Relaxed point defects in CuMg2LiRb2Te4 (C222)

Each is one defect in a periodic cell, named by the atoms that it adds and removes. Nearby atoms may have rearranged, and its site needn't be the most stable one. Unless it was free, the lattice is the bulk crystal's, which may come from another functional.

Li in place of one Mg atom (Cu5Li6Mg9Rb10Te20, charge +1), relaxed in r2SCAN+rVV10:
50
Lattice="-3.1613 -7.6015 6.3226 3.1613 -7.6015 -6.3226 12.6452 0 6.3226" pbc="T T T"
Li 6.208 -7.848 -3.101
Li 3.167 -7.596 -2.584
Te 7.841 -6.015 -1.599
Rb 1.601 -11.404 -1.532
Rb 4.744 -3.846 -1.521
Te 4.678 -9.345 -1.365
Te 1.664 -5.834 -1.377
Mg 12.639 -7.471 -0.072
Mg 0.074 -7.553 0.02
Cu 9.462 -7.592 -0.023
Cu 3.163 -7.63 0.131
Mg 6.278 -7.633 0.055
Te 1.15 -14.059 1.516
Te 14.649 -8.739 1.524
Te 11.013 -5.89 1.48
Te 1.591 -9.275 1.622
Te 7.989 -9.227 1.559
Te 4.689 -5.982 1.642
Rb 7.886 -3.829 1.569
Te 4.778 -1.718 1.567
Rb 4.806 -11.367 1.661
Rb 1.593 -3.778 1.672
Mg 9.537 -7.569 3.132
Li -0.013 -7.505 3.136
Li 6.332 -7.633 3.183
Li 12.774 -7.305 3.192
Mg 6.3 -0.025 3.16
Mg 3.137 -7.623 3.251
Te 11.072 -13.504 4.592
Te -1.616 -9.275 4.592
Rb 7.883 -11.376 4.68
Te 11.175 -9.173 4.686
Rb 11.096 -3.779 4.699
Te 4.7 -9.277 4.816
Te 7.959 -5.951 4.754
Rb 4.718 -3.81 4.789
Te 7.911 -1.629 4.808
Te 1.546 -5.983 4.89
Cu 9.534 -7.562 6.248
Mg -0.008 -7.772 6.291
Cu 3.147 -7.64 6.333
Mg 6.325 -7.588 6.285
Te 7.986 -9.253 7.747
Rb 11.065 -11.424 7.829
Te 11.037 -5.855 7.812
Rb 7.837 -3.806 7.82
Te 4.683 -5.996 7.858
Mg 9.49 -7.568 9.294
Li 6.321 -7.669 9.402
Cu 9.467 -7.601 12.144

Li in place of one Mg atom (Cu10Li11Mg19Rb20Te40, charge -1), relaxed in r2SCAN+rVV10:
100
Lattice="3.1613 -7.6015 -12.6451 3.1613 7.6015 -12.6451 15.8065 -7.6015 0" pbc="T T T"
Te 11.097 -1.642 -23.755
Te 17.35 -5.964 -23.741
Rb 14.224 -3.802 -23.72
Li 18.966 -7.604 -22.117
Mg 6.318 -0.001 -22.123
Li 9.482 -0.007 -22.134
Rb 11.053 -3.816 -20.557
Te 14.264 -5.952 -20.51
Te 20.583 -5.968 -20.503
Rb 17.399 -3.8 -20.543
Te 7.868 -1.646 -20.522
Te 14.178 -1.644 -20.508
Mg 12.643 -7.593 -18.968
Cu 15.802 -7.593 -18.953
Cu 6.325 -0.008 -18.957
Mg 9.487 -0.005 -18.975
Mg 18.967 -7.602 -18.935
Te 14.248 -9.235 -17.429
Te 11.02 -5.954 -17.425
Te 17.334 -5.976 -17.406
Rb 7.886 -3.799 -17.393
Rb 14.232 -3.815 -17.379
Te 4.791 -1.633 -17.413
Te 11.108 -1.646 -17.43
Te 17.418 -1.648 -17.418
Te 7.883 1.637 -17.439
Rb 4.747 3.775 -17.365
Mg 9.479 -7.603 -15.815
Li 12.643 -7.596 -15.811
Mg 15.818 -7.645 -15.771
Mg 6.309 0.041 -15.78
Li 9.481 -0.006 -15.812
Mg 12.638 -0.002 -15.8
Li 15.803 -0.009 -15.803
Li 18.966 -7.609 -15.708
Rb 14.252 -11.374 -14.217
Te 11.025 -9.238 -14.195
Te 17.335 -9.242 -14.172
Te 7.933 -5.962 -14.194
Te 14.244 -5.963 -14.209
Rb 17.418 -3.883 -14.185
Rb 11.06 -3.802 -14.216
Rb 4.705 -3.724 -14.19
Te 7.881 -1.639 -14.213
Te 14.188 -1.641 -14.182
Te 4.791 1.64 -14.184
Te 11.096 1.64 -14.187
Rb 7.871 3.771 -14.227
Te 4.702 5.968 -14.194
Mg 6.318 -7.601 -12.651
Cu 9.484 -7.598 -12.651
Mg 12.661 -7.602 -12.647
Cu 15.837 -7.601 -12.645
Li 3.165 0.004 -12.647
Cu 6.272 0.003 -12.649
Mg 9.46 -0.001 -12.644
Cu 12.638 0.003 -12.639
Mg 15.805 0.001 -12.641
Cu 18.965 -0.001 -12.646
Rb 17.416 -11.324 -11.1
Te 14.242 -9.24 -11.081
Te 4.701 -5.972 -11.098
Te 11.026 -5.963 -11.103
Te 17.332 -5.964 -11.113
Rb 7.871 -3.772 -11.073
Rb 14.252 -3.83 -11.066
Te 4.789 -1.64 -11.117
Te 11.098 -1.639 -11.097
Te 17.422 -1.635 -11.099
Te 7.877 1.64 -11.08
Rb 4.703 3.721 -11.107
Li 3.156 -0.003 -9.582
Mg 9.483 -7.603 -9.491
Li 12.642 -7.606 -9.479
Mg 15.815 -7.561 -9.513
Mg 6.305 -0.042 -9.518
Li 9.481 0.008 -9.48
Mg 12.642 -0.003 -9.475
Te 17.334 -9.235 -7.88
Te 7.94 -5.962 -7.876
Te 14.241 -5.964 -7.853
Rb 4.741 -3.771 -7.94
Rb 11.065 -3.799 -7.899
Rb 17.375 -3.829 -7.929
Te 7.878 -1.631 -7.862
Te 14.188 -1.635 -7.854
Te 4.787 1.628 -7.884
Mg 3.157 -0.001 -6.357
Cu 9.481 -7.6 -6.323
Mg 12.638 -7.606 -6.318
Cu 15.8 -7.61 -6.335
Cu 6.322 0.01 -6.338
Te 11.021 -5.966 -4.77
Te 4.776 -1.637 -4.792
Te 1.54 1.633 -4.788
Rb 7.897 -3.797 -4.748
Rb 14.222 -3.77 -4.706
Mg 15.804 -7.602 -3.169
Li 3.157 -0.002 -3.175
Te 14.259 -5.97 -1.549
